Relaxed surfaces of BaZrN2 (P4/nmm)

Miller indices refer to the conventional cell with roughly a = 4.2 Å, c = 8.4 Å. A slab's termination, or an adsorbate's site, needn't be the most stable one. Unless it was free, the lattice is the bulk crystal's, which may come from another functional.

A (001) slab (4 Ba, 8 N and 4 Zr atoms), relaxed in r2SCAN+rVV10:
16
Lattice="4.1618 0 0 0 4.1618 0 0 0 29.9878" pbc="T T F"
Ba 1.04 1.04 7.848
N 3.121 3.121 8.105
Zr 3.121 3.121 10.079
N 3.121 1.04 10.816
N 1.04 3.121 10.816
Zr 1.04 1.04 11.55
N 1.04 1.04 13.538
Ba 3.121 3.121 13.719
Ba 1.04 1.04 16.269
N 3.121 3.121 16.449
Zr 3.121 3.121 18.438
N 3.121 1.04 19.171
N 1.04 3.121 19.171
Zr 1.04 1.04 19.909
N 1.04 1.04 21.883
Ba 3.121 3.121 22.139

A (001) slab (6 Ba, 12 N and 6 Zr atoms), relaxed in r2SCAN+rVV10 with the first 8 atoms held:
24
Lattice="4.1618 0 0 0 4.1618 0 0 0 38.3543" pbc="T T F"
Ba 1.04 1.04 16.267
N 3.121 3.121 16.454
Zr 3.121 3.121 18.443
N 3.121 1.04 19.177
N 1.04 3.121 19.177
Zr 1.04 1.04 19.912
N 1.04 1.04 21.9
Ba 3.121 3.121 22.088
Ba 1.04 1.04 7.848
N 3.121 3.121 8.105
Zr 3.121 3.121 10.079
N 3.121 1.04 10.816
N 1.04 3.121 10.816
Zr 1.04 1.04 11.55
N 1.04 1.04 13.538
Ba 3.121 3.121 13.719
Ba 1.04 1.04 24.635
N 3.121 3.121 24.816
Zr 3.121 3.121 26.804
N 3.121 1.04 27.538
N 1.04 3.121 27.538
Zr 1.04 1.04 28.275
N 1.04 1.04 30.25
Ba 3.121 3.121 30.506
